Relaxed structures from a DFT study of an adlayer of CH3 on Si-terminated hexagonal MoSi2(10-11)

They can include metastable forms and reference structures, such as a clean host or a free molecule. Learned potentials proposed many of the starting structures, and made any amorphous part.

A slab (C13H39Mo18Si42), relaxed in rev-vdW-DF2 with the first 27 atoms held:
112
Lattice="10.3614 0 0 -1.1248 10.3002 0 0 0 22.5" pbc="T T F"
Si 4.466 0.665 6
Si 9.451 2.389 6.018
Si 7.545 4.098 6
Si 2.169 5.822 6.018
Si 0.262 7.532 6
Si 5.248 9.255 6.018
Si 1.502 1.751 6.596
Si 4.58 5.184 6.596
Si 7.659 8.617 6.596
Si 7.383 1.099 7.139
Mo 5.476 2.832 7.148
Si 0.1 4.532 7.139
Mo 8.555 6.265 7.148
Si 3.179 7.965 7.139
Mo 1.273 9.699 7.148
Mo 9.818 0.487 7.717
Mo 2.536 3.92 7.717
Mo 5.614 7.354 7.717
Si 3.408 1.566 8.296
Mo 8.417 3.292 8.287
Si 6.487 4.999 8.296
Mo 1.134 6.726 8.287
Si -0.796 8.433 8.296
Mo 4.213 10.159 8.287
Si 0.491 2.657 8.839
Si 3.57 6.09 8.839
Si 6.649 9.524 8.839
Si 4.477 3.812 9.327
Si 7.542 7.234 9.322
Si 1.411 0.363 9.353
Si 6.333 2.098 9.405
Si 9.462 5.549 9.38
Si 2.173 8.983 9.435
Si 1.45 4.906 10.039
Si 8.672 1.458 10.112
Si 4.577 8.33 10.147
Mo 2.342 2.572 10.513
Mo 5.473 5.966 10.517
Mo 8.516 9.389 10.458
Si 7.412 4.183 10.565
Si 4.232 0.893 10.695
Si 0.079 7.682 10.668
Mo 9.812 3.63 11.051
Mo 2.498 7.054 11.092
Mo 6.628 0.233 11.227
Si 0.233 1.207 11.514
Mo 5.316 3.165 11.532
Mo 8.359 6.414 11.545
Si 3.38 4.745 11.624
Mo 1.076 9.938 11.707
Si 6.565 8.152 11.761
Si 3.423 9.237 12.249
Si 7.583 2.396 12.371
Si 0.359 5.684 12.361
Si 1.144 2.92 12.772
Si 6.566 5.156 12.753
H 2.854 6.712 12.943
H -0.572 9.557 13.08
H 0.82 8.332 13.237
C 3.448 7.643 13.305
C 3.812 4.22 13.397
H 4.658 3.477 13.498
H 4.454 7.254 13.493
Si 6.072 9.66 13.561
Si 8.975 7.344 13.658
C -0.116 8.748 13.692
H 9.546 0.342 13.866
H 5.483 1.702 13.909
H 2.989 3.694 13.876
H 4.112 5.072 14.014
C 8.244 2.835 14.113
H 8.477 3.909 14.102
C 0.885 5.677 14.242
H 2.905 7.816 14.241
H 9.184 2.319 14.316
H 1.901 5.285 14.347
Si 3.24 0.537 14.356
C 7.636 10.178 14.472
C 6.282 5.22 14.659
H 0.897 6.659 14.739
H 0.099 9.142 14.685
C 4.877 1.444 14.79
H 0.21 5.014 14.804
H 7.515 2.623 14.912
Si 1.669 2.188 15.04
H 5.798 4.311 15.036
H 5.678 6.086 14.964
H 8.046 9.356 15.072
H 8.415 0.62 15.202
H 7.251 5.298 15.152
C 5.298 8.952 15.18
H 4.216 8.88 15.258
H 5.486 0.809 15.443
H 4.656 2.364 15.35
H 5.717 7.949 15.351
C 8.732 7.065 15.54
H 2.151 8.587 15.746
H 8.923 6.022 15.828
H 3.215 4.138 15.895
H 7.718 7.317 15.876
C 1.963 9.66 15.905
H 5.658 9.583 16.008
H 0.034 0.489 16.059
H 9.445 7.697 16.091
C 0.4 1.494 16.279
C 2.433 3.464 16.259
H 9.896 2.161 16.405
H 0.973 9.736 16.377
H 2.698 10.012 16.647
H 1.622 4.077 16.685
H 2.859 2.872 17.086
H 0.935 1.46 17.242

A slab (C13H39Mo18Si42), relaxed in rev-vdW-DF2 with the first 27 atoms held:
112
Lattice="10.3614 0 0 -1.1248 10.3002 0 0 0 22.5" pbc="T T F"
Si 4.466 0.665 6
Si 9.451 2.389 6.018
Si 7.545 4.098 6
Si 2.169 5.822 6.018
Si 0.262 7.532 6
Si 5.248 9.255 6.018
Si 1.502 1.751 6.596
Si 4.58 5.184 6.596
Si 7.659 8.617 6.596
Si 7.383 1.099 7.139
Mo 5.476 2.832 7.148
Si 0.1 4.532 7.139
Mo 8.555 6.265 7.148
Si 3.179 7.965 7.139
Mo 1.273 9.699 7.148
Mo 9.818 0.487 7.717
Mo 2.536 3.92 7.717
Mo 5.614 7.354 7.717
Si 3.408 1.566 8.296
Mo 8.417 3.292 8.287
Si 6.487 4.999 8.296
Mo 1.134 6.726 8.287
Si -0.796 8.433 8.296
Mo 4.213 10.159 8.287
Si 0.491 2.657 8.839
Si 3.57 6.09 8.839
Si 6.649 9.524 8.839
Si 1.405 0.362 9.295
Si 7.54 7.251 9.331
Si 4.499 3.824 9.36
Si 9.441 5.521 9.379
Si 2.193 8.984 9.398
Si 6.336 2.071 9.472
Si 1.466 4.896 9.995
Si 8.673 1.464 10.137
Si 4.574 8.382 10.146
Mo 2.373 2.531 10.454
Mo 8.503 9.415 10.461
Si 7.362 4.18 10.567
Mo 5.441 6.027 10.594
Si 0.033 7.643 10.578
Si 4.241 0.787 10.722
Mo 2.509 7.05 11.027
Mo 9.873 3.645 11.14
Mo 6.658 0.202 11.28
Si 0.384 1.325 11.523
Mo 8.314 6.377 11.513
Mo 1.011 9.893 11.537
Mo 5.262 3.099 11.625
Si 3.19 4.617 11.727
Si 6.582 8.178 11.904
H 8.621 2.653 12.118
Si 0.349 5.827 12.295
Si 3.33 9.17 12.412
Si 6.519 4.996 12.769
Si 4.225 6.667 12.782
H 0.687 8.359 12.912
Si 1.23 3.321 12.986
H -0.689 9.596 13.006
Si 6.923 2.029 13.248
C 8.629 2.867 13.241
H 4.126 3.124 13.288
Si 2.364 1.269 13.468
H 8.593 3.914 13.536
C -0.166 8.774 13.514
Si 8.928 7.376 13.607
H 4.8 1.413 13.652
Si 6.43 9.768 13.714
H 9.899 0.579 13.813
C 4.002 2.136 13.835
H 9.363 2.317 13.812
H 1.518 7.199 14.044
C 1.02 6.233 14.067
H 1.802 5.493 14.211
C 3.171 9.18 14.324
C 9.173 0.119 14.489
H 0.205 9.102 14.485
C 4.001 6.173 14.634
H 2.152 8.864 14.566
H 3.889 5.083 14.728
C 6.665 5.161 14.665
H 3.84 8.488 14.819
H 3.335 10.168 14.762
H 4.077 2.456 14.885
C 0.726 3.567 14.866
H 6.705 6.219 14.926
H -0.073 4.308 14.97
H 7.615 4.705 14.971
H 0.379 6.178 14.951
H 3.103 6.643 15.031
H 8.54 9.641 15.08
H 8.851 0.879 15.215
C 6.623 2.075 15.17
H 5.868 4.687 15.241
C 1.955 0.851 15.329
H 0.355 2.614 15.253
H 4.832 6.479 15.268
H 5.971 2.913 15.424
H 1.577 3.872 15.492
C 8.774 7.211 15.52
H 5.667 8.075 15.491
C 5.851 9.154 15.469
H 0.902 0.663 15.562
H 6.16 1.183 15.6
H 7.58 2.249 15.684
H 1.413 10.294 15.686
H 2.278 1.716 15.926
H 8.853 6.169 15.857
H 7.823 7.597 15.905
H 4.981 9.641 15.912
H -0.774 7.788 15.986
H 6.697 9.356 16.14

A slab (C13H39Mo18Si42), relaxed in rev-vdW-DF2 with the first 27 atoms held:
112
Lattice="10.3614 0 0 -1.1248 10.3002 0 0 0 22.5" pbc="T T F"
Si 4.466 0.665 6
Si 9.451 2.389 6.018
Si 7.545 4.098 6
Si 2.169 5.822 6.018
Si 0.262 7.532 6
Si 5.248 9.255 6.018
Si 1.502 1.751 6.596
Si 4.58 5.184 6.596
Si 7.659 8.617 6.596
Si 7.383 1.099 7.139
Mo 5.476 2.832 7.148
Si 0.1 4.532 7.139
Mo 8.555 6.265 7.148
Si 3.179 7.965 7.139
Mo 1.273 9.699 7.148
Mo 9.818 0.487 7.717
Mo 2.536 3.92 7.717
Mo 5.614 7.354 7.717
Si 3.408 1.566 8.296
Mo 8.417 3.292 8.287
Si 6.487 4.999 8.296
Mo 1.134 6.726 8.287
Si -0.796 8.433 8.296
Mo 4.213 10.159 8.287
Si 0.491 2.657 8.839
Si 3.57 6.09 8.839
Si 6.649 9.524 8.839
Si 1.409 0.369 9.314
Si 4.476 3.781 9.379
Si 9.432 5.568 9.385
Si 7.508 7.253 9.4
Si 2.172 8.953 9.399
Si 6.339 2.042 9.47
Si 1.452 4.928 10.043
Si 4.608 8.316 9.978
Si 8.641 1.478 10.162
Mo 5.445 5.892 10.51
Mo 8.534 9.446 10.457
Si 4.303 0.707 10.572
Mo 2.369 2.567 10.574
Si 7.361 4.136 10.572
Si 0.077 7.684 10.608
Mo 2.551 7.057 11.037
Mo 9.798 3.725 11.14
Mo 6.64 0.049 11.3
Si 0.294 1.268 11.526
Mo 1.08 9.925 11.519
Mo 8.384 6.478 11.587
Mo 5.223 2.986 11.695
Si 3.389 4.779 11.71
Si 0.432 5.868 12.357
Si 4.883 7.457 12.364
Si 7.172 8.63 12.386
Si 3.266 9.254 12.562
Si 6.647 5.041 12.687
Si 3.283 1.525 12.801
Si 1.156 3.217 12.781
H 8.55 3.466 12.932
H 9.15 1.778 13.134
H 0.759 8.53 13.092
H -0.554 9.81 13.209
Si 6.71 1.779 13.465
C 8.461 2.525 13.53
C 3.955 4.307 13.471
H 4.764 3.513 13.614
Si 8.98 7.532 13.716
C -0.106 8.927 13.687
H 4.379 5.198 13.924
H 3.144 3.935 14.093
C 1.205 6.179 14.12
H 2.168 5.666 14.172
H 1.437 7.239 14.207
C 5.125 7.302 14.248
Si 6.865 9.964 14.36
H -0.042 0.774 14.526
H 8.803 2.767 14.538
H 6.13 6.982 14.5
C 2.998 9.141 14.479
C 6.793 4.884 14.605
H 5.011 8.298 14.647
C 3.057 1.574 14.716
C 0.813 3.375 14.667
H -0.087 3.995 14.742
H 0.269 9.207 14.676
H 2.026 9.548 14.733
H 7.49 4.074 14.818
H 4.39 6.673 14.771
H 3.012 8.101 14.811
H 2.138 1.042 14.993
H 7.244 5.785 15.008
H 0.611 5.887 14.992
H 3.893 1.034 15.148
H 0.622 2.414 15.145
H 3.745 9.694 15.052
C 9.535 0.415 15.192
H 3.05 2.552 15.196
H 1.611 3.877 15.224
H 5.864 4.697 15.152
C 6.135 1.964 15.319
H 5.41 2.774 15.454
C 8.922 7.116 15.591
H 5.689 1.061 15.743
H 9.102 6.048 15.776
H 8.823 9.915 15.827
H 9.225 1.23 15.861
H 7.015 2.207 15.934
H 7.97 7.366 16.074
H -0.647 7.687 16.098
C 6.136 9.47 16.092
H 5.059 9.338 16.224
H 6.609 8.531 16.407
H 6.462 10.255 16.79

A slab (C13H39Mo18Si42), relaxed in rev-vdW-DF2 with the first 27 atoms held:
112
Lattice="10.3614 0 0 -1.1248 10.3002 0 0 0 22.5" pbc="T T F"
Si 4.466 0.665 6
Si 9.451 2.389 6.018
Si 7.545 4.098 6
Si 2.169 5.822 6.018
Si 0.262 7.532 6
Si 5.248 9.255 6.018
Si 1.502 1.751 6.596
Si 4.58 5.184 6.596
Si 7.659 8.617 6.596
Si 7.383 1.099 7.139
Mo 5.476 2.832 7.148
Si 0.1 4.532 7.139
Mo 8.555 6.265 7.148
Si 3.179 7.965 7.139
Mo 1.273 9.699 7.148
Mo 9.818 0.487 7.717
Mo 2.536 3.92 7.717
Mo 5.614 7.354 7.717
Si 3.408 1.566 8.296
Mo 8.417 3.292 8.287
Si 6.487 4.999 8.296
Mo 1.134 6.726 8.287
Si -0.796 8.433 8.296
Mo 4.213 10.159 8.287
Si 0.491 2.657 8.839
Si 3.57 6.09 8.839
Si 6.649 9.524 8.839
Si 1.39 0.362 9.307
Si 6.359 2.068 9.429
Si 4.48 3.789 9.39
Si 9.438 5.581 9.381
Si 7.531 7.237 9.365
Si 2.148 8.94 9.384
Si 4.591 8.306 10.035
Si 1.445 4.927 10.051
Si 8.658 1.507 10.189
Mo 8.492 9.44 10.482
Si 4.256 0.726 10.557
Mo 2.343 2.561 10.576
Si 7.357 4.118 10.577
Mo 5.453 5.918 10.587
Si 0.065 7.672 10.647
Mo 6.643 0.153 11.111
Mo 9.784 3.759 11.108
Mo 2.576 7.028 11.069
Si 0.294 1.296 11.533
Mo 1.049 9.883 11.485
Mo 8.356 6.496 11.574
Mo 5.204 2.938 11.663
Si 3.373 4.7 11.771
Si 6.514 8.224 11.861
Si 3.402 9.21 12.311
Si 0.369 5.921 12.37
Si 6.719 4.961 12.689
Si 4.562 6.976 12.73
Si 3.192 1.438 12.776
Si 1.132 3.356 12.764
H 8.609 3.028 13.137
H 0.402 8.62 13.082
C 4.01 4.046 13.484
H 9.47 1.561 13.612
H 4.81 3.221 13.565
H -0.607 10.053 13.597
Si 7.051 1.076 13.687
C 8.584 2.17 13.839
C -0.305 9.034 13.847
H 1.621 7.372 13.926
Si 8.493 7.882 13.907
H 4.469 4.844 14.044
H 3.198 3.637 14.085
C 1.226 6.358 14.052
H 2.095 5.715 14.209
C 3.592 9.458 14.169
H 4.694 0.226 14.354
H 4.561 9.12 14.523
C 0.778 3.549 14.649
C 6.889 4.754 14.567
H 1.63 1.339 14.703
C 2.717 1.383 14.653
H -0.044 4.274 14.698
H 7.907 4.388 14.734
C 4.618 6.835 14.663
H 2.787 8.985 14.752
H 0.238 9.055 14.803
H 8.691 2.546 14.862
H 0.595 6.329 14.945
H 6.824 5.74 15.026
H 5.432 7.485 14.996
Si 7.099 9.622 15.018
H 3.063 0.443 15.082
H 0.429 2.627 15.114
H 6.183 4.079 15.055
H 4.796 5.874 15.146
H 3.677 7.219 15.068
H 5.244 2.329 15.187
H 1.619 3.935 15.237
C 6.099 1.653 15.316
H 3.068 2.195 15.302
H 0.04 0.646 15.522
H 9.166 5.961 15.525
C 8.777 6.982 15.614
H 5.738 0.808 15.913
H 6.846 2.186 15.925
C 9.549 0.237 16.069
H 7.864 6.92 16.218
H 9.504 7.583 16.184
H 5.015 8.863 16.452
H 9.07 1.056 16.63
C 6.08 9.083 16.576
H 8.816 9.821 16.811
H 6.548 8.21 17.055
H 6.162 9.917 17.291

A slab (C14H42Mo18Si42), relaxed in rev-vdW-DF2 with the first 27 atoms held:
116
Lattice="10.3614 0 0 -1.1248 10.3002 0 0 0 22.5" pbc="T T F"
Si 4.466 0.665 6
Si 9.451 2.389 6.018
Si 7.545 4.098 6
Si 2.169 5.822 6.018
Si 0.262 7.532 6
Si 5.248 9.255 6.018
Si 1.502 1.751 6.596
Si 4.58 5.184 6.596
Si 7.659 8.617 6.596
Si 7.383 1.099 7.139
Mo 5.476 2.832 7.148
Si 0.1 4.532 7.139
Mo 8.555 6.265 7.148
Si 3.179 7.965 7.139
Mo 1.273 9.699 7.148
Mo 9.818 0.487 7.717
Mo 2.536 3.92 7.717
Mo 5.614 7.354 7.717
Si 3.408 1.566 8.296
Mo 8.417 3.292 8.287
Si 6.487 4.999 8.296
Mo 1.134 6.726 8.287
Si -0.796 8.433 8.296
Mo 4.213 10.159 8.287
Si 0.491 2.657 8.839
Si 3.57 6.09 8.839
Si 6.649 9.524 8.839
Si 1.401 0.366 9.334
Si 4.489 3.779 9.32
Si 7.558 7.233 9.312
Si 6.381 2.1 9.412
Si 9.448 5.566 9.403
Si 2.167 8.966 9.432
Si 1.46 4.902 10.009
Si 8.732 1.485 10.103
Si 4.55 8.328 10.129
Mo 2.351 2.547 10.483
Mo 5.445 5.956 10.468
Mo 8.52 9.422 10.482
Si 4.264 0.811 10.641
Si 7.352 4.216 10.654
Si 0.076 7.667 10.659
Mo 6.744 0.252 11.101
Mo 9.816 3.642 11.059
Mo 2.511 7.041 11.16
Mo 8.345 6.521 11.534
Si 0.3 1.334 11.6
Mo 5.294 3.051 11.562
Si 3.352 4.604 11.629
Si 6.524 8.219 11.636
Mo 1.026 9.967 11.649
Si 3.329 9.173 12.335
Si 7.677 2.38 12.443
Si 0.283 5.777 12.438
Si 1.363 3.442 12.651
H 7.848 4.931 13.027
H 6.931 6.523 12.976
H 5.242 1.454 13.051
H 4.872 7.595 13.123
H 0.731 8.159 13.172
H 3.985 2.811 13.345
H -0.142 9.851 13.253
Si 3.385 6.194 13.373
C 5.779 8.171 13.379
Si 5.397 4.774 13.474
C 7.11 5.584 13.53
Si 8.59 8.229 13.589
C 4.454 1.882 13.732
C 0.018 8.822 13.692
H 5.478 9.16 13.685
Si 8.553 0.07 13.834
Si 3.088 0.627 13.787
H 6.239 7.643 14.217
H 0.478 1.152 14.278
C 8.084 2.925 14.261
H 9.162 3.071 14.345
C 3.332 9.182 14.319
C 0.171 5.8 14.357
C 1.629 3.22 14.514
H 7.61 3.862 14.519
H 7.476 5.831 14.528
H 9.61 5.256 14.605
H 4.096 8.468 14.622
H 4.931 2.106 14.688
H 2.399 8.758 14.692
H 0.371 8.995 14.714
H 2.01 2.248 14.801
H 0.098 6.811 14.751
C 9.987 0.812 14.863
H 2.378 3.939 14.851
H 0.985 5.319 14.883
H 3.636 10.047 14.925
H 7.751 2.21 15.015
H 0.702 3.361 15.08
H 6.448 0.62 15.235
C 3.009 6.405 15.263
C 7.357 0.026 15.391
C 5.263 4.31 15.356
H 9.679 1.619 15.532
H 2.155 7.048 15.494
C 8.29 7.734 15.467
H 9.185 10.281 15.502
C 2.692 0.538 15.722
H 6.016 3.567 15.652
H 4.283 3.938 15.68
H 3.911 6.837 15.724
H 5.923 9.32 15.699
H 2.852 5.442 15.761
H 8.689 6.754 15.751
H 7.242 7.766 15.793
H 5.476 5.23 15.924
H 1.749 0.971 16.063
H 8.829 8.479 16.076
H 1.608 9.812 16.113
H 7.898 0.472 16.24
H 3.512 1.099 16.203

A slab (C14H42Mo18Si42), relaxed in rev-vdW-DF2 with the first 27 atoms held:
116
Lattice="10.3614 0 0 -1.1248 10.3002 0 0 0 22.5" pbc="T T F"
Si 4.466 0.665 6
Si 9.451 2.389 6.018
Si 7.545 4.098 6
Si 2.169 5.822 6.018
Si 0.262 7.532 6
Si 5.248 9.255 6.018
Si 1.502 1.751 6.596
Si 4.58 5.184 6.596
Si 7.659 8.617 6.596
Si 7.383 1.099 7.139
Mo 5.476 2.832 7.148
Si 0.1 4.532 7.139
Mo 8.555 6.265 7.148
Si 3.179 7.965 7.139
Mo 1.273 9.699 7.148
Mo 9.818 0.487 7.717
Mo 2.536 3.92 7.717
Mo 5.614 7.354 7.717
Si 3.408 1.566 8.296
Mo 8.417 3.292 8.287
Si 6.487 4.999 8.296
Mo 1.134 6.726 8.287
Si -0.796 8.433 8.296
Mo 4.213 10.159 8.287
Si 0.491 2.657 8.839
Si 3.57 6.09 8.839
Si 6.649 9.524 8.839
Si 1.373 0.407 9.344
Si 4.508 3.813 9.297
Si 7.564 7.222 9.308
Si 6.387 2.119 9.4
Si 9.433 5.543 9.443
Si 2.111 9 9.441
Si 8.767 1.453 10.1
Si 1.439 4.899 10.072
Si 4.486 8.371 10.146
Mo 2.448 2.586 10.379
Mo 5.445 6.004 10.479
Mo 8.519 9.396 10.454
Si 7.355 4.261 10.678
Si 0.068 7.679 10.731
Si 4.224 0.79 10.776
Mo 6.663 0.262 11.093
Mo 9.827 3.565 11.055
Mo 2.519 7.049 11.141
Mo 5.262 3.082 11.507
Si 3.383 4.666 11.595
Mo 8.328 6.58 11.612
Si 6.493 8.245 11.565
Mo 0.928 10.012 11.592
Si 9.997 0.847 12.228
Si 7.582 2.452 12.34
Si 0.235 5.641 12.361
Si 1.364 2.363 12.507
Si 3.09 9.18 12.584
H 7.796 5.329 13.072
C 5.932 9.163 13.122
H 5.614 10.264 13.141
Si 3.576 6.346 13.291
Si 5.398 4.736 13.461
H 6.753 6.811 13.603
H 1.236 7.816 13.561
H 0.758 9.585 13.572
C 6.979 5.75 13.742
H 5.158 8.605 13.656
H 6.846 9.156 13.729
Si 9.057 8.067 13.841
H 2.761 3.643 14.017
C 0.523 8.54 13.966
C 2.203 2.711 14.159
C 8.07 2.782 14.156
C 0.248 5.301 14.232
H 2.946 1.914 14.276
H 9.122 2.549 14.363
H 7.922 3.838 14.38
H 9.601 4.918 14.429
Si 9.694 0.031 14.483
H 5.438 1.407 14.491
H 0.945 4.506 14.483
H 7.425 2.217 14.833
H 7.393 5.641 14.751
H 0.432 6.151 14.888
H 0.753 8.705 15.025
H 1.589 2.783 15.059
C 2.935 6.25 15.08
H 2.537 5.244 15.244
C 5.182 4.172 15.295
H 2.163 6.976 15.34
Si 3.521 9.406 15.286
H 7.296 0.162 15.395
H 1.687 0.63 15.364
C 5.034 0.947 15.406
H 5.968 3.45 15.546
H 5.675 7.906 15.546
H 4.099 1.469 15.647
H 4.216 3.733 15.561
C 8.711 7.412 15.646
C 0.658 0.6 15.715
C 8.315 0.222 15.763
H 3.779 6.355 15.759
H 5.346 5.061 15.924
H 8.963 6.364 15.851
H 7.661 7.561 15.934
H 0.381 1.593 16.1
H 5.719 1.147 16.244
C 4.909 8.401 16.154
H 8.447 1.167 16.307
H 9.323 8.027 16.329
H 7.354 9.706 16.482
H -0.541 10.204 16.566
C 2.287 9.228 16.737
H 4.437 7.652 16.799
H 5.411 9.109 16.826
H 1.478 9.959 16.76
H 1.875 8.223 16.896
H 2.935 9.447 17.606

A slab (C14H42Mo18Si42), relaxed in rev-vdW-DF2 with the first 27 atoms held:
116
Lattice="10.3614 0 0 -1.1248 10.3002 0 0 0 22.5" pbc="T T F"
Si 4.466 0.665 6
Si 9.451 2.389 6.018
Si 7.545 4.098 6
Si 2.169 5.822 6.018
Si 0.262 7.532 6
Si 5.248 9.255 6.018
Si 1.502 1.751 6.596
Si 4.58 5.184 6.596
Si 7.659 8.617 6.596
Si 7.383 1.099 7.139
Mo 5.476 2.832 7.148
Si 0.1 4.532 7.139
Mo 8.555 6.265 7.148
Si 3.179 7.965 7.139
Mo 1.273 9.699 7.148
Mo 9.818 0.487 7.717
Mo 2.536 3.92 7.717
Mo 5.614 7.354 7.717
Si 3.408 1.566 8.296
Mo 8.417 3.292 8.287
Si 6.487 4.999 8.296
Mo 1.134 6.726 8.287
Si -0.796 8.433 8.296
Mo 4.213 10.159 8.287
Si 0.491 2.657 8.839
Si 3.57 6.09 8.839
Si 6.649 9.524 8.839
Si 1.401 0.366 9.334
Si 4.489 3.779 9.32
Si 7.558 7.233 9.312
Si 6.381 2.1 9.412
Si 9.448 5.566 9.404
Si 2.167 8.966 9.432
Si 1.46 4.902 10.009
Si 8.732 1.484 10.103
Si 4.55 8.328 10.129
Mo 2.351 2.547 10.483
Mo 5.445 5.956 10.468
Mo 8.521 9.421 10.482
Si 4.264 0.812 10.641
Si 7.352 4.217 10.655
Si 0.077 7.667 10.659
Mo 6.743 0.252 11.1
Mo 9.817 3.642 11.059
Mo 2.512 7.042 11.16
Mo 8.346 6.521 11.535
Si 0.301 1.334 11.601
Mo 5.295 3.052 11.562
Si 3.352 4.605 11.629
Si 6.525 8.219 11.635
Mo 1.027 9.967 11.649
Si 3.33 9.175 12.334
Si 7.678 2.38 12.443
Si 0.284 5.777 12.439
Si 1.364 3.442 12.652
H 5.245 1.456 13.049
H 7.848 4.931 13.029
H 6.933 6.525 12.976
H 4.873 7.6 13.126
H 0.733 8.16 13.172
H 3.987 2.813 13.345
H -0.137 9.853 13.256
Si 3.387 6.198 13.373
C 5.782 8.175 13.38
Si 5.397 4.776 13.474
C 7.111 5.586 13.531
Si 8.591 8.232 13.59
C 4.457 1.883 13.73
C 0.02 8.822 13.693
H 5.485 9.165 13.684
Si 8.561 0.075 13.84
Si 3.091 0.628 13.786
H 6.242 7.647 14.218
H 0.487 1.159 14.285
C 8.084 2.926 14.261
H 9.162 3.076 14.345
C 3.338 9.188 14.318
C 0.17 5.801 14.357
C 1.636 3.227 14.515
H 7.607 3.861 14.519
H 7.476 5.833 14.529
H 9.61 5.255 14.606
H 4.101 8.473 14.619
H 4.935 2.106 14.686
H 2.406 8.765 14.694
H 0.375 8.993 14.714
H 2.035 2.264 14.805
H 2.373 3.961 14.847
H 0.094 6.813 14.75
C 9.994 0.819 14.869
H 0.985 5.324 14.887
H 3.645 10.053 14.921
H 7.755 2.211 15.017
H 0.709 3.357 15.083
H 6.455 0.624 15.241
C 3.01 6.414 15.262
C 7.364 0.03 15.396
C 5.261 4.311 15.356
H 9.686 1.626 15.538
H 2.155 7.056 15.49
C 8.291 7.737 15.468
H 9.192 10.286 15.507
C 2.696 0.539 15.721
H 6.015 3.57 15.654
H 4.282 3.938 15.678
H 3.911 6.85 15.722
H 5.93 9.324 15.702
H 2.855 5.453 15.764
H 8.688 6.755 15.752
H 7.244 7.772 15.795
H 5.473 5.232 15.925
H 1.759 0.982 16.063
H 8.833 8.48 16.077
H 1.601 9.812 16.108
H 7.905 0.474 16.246
H 3.523 1.09 16.202
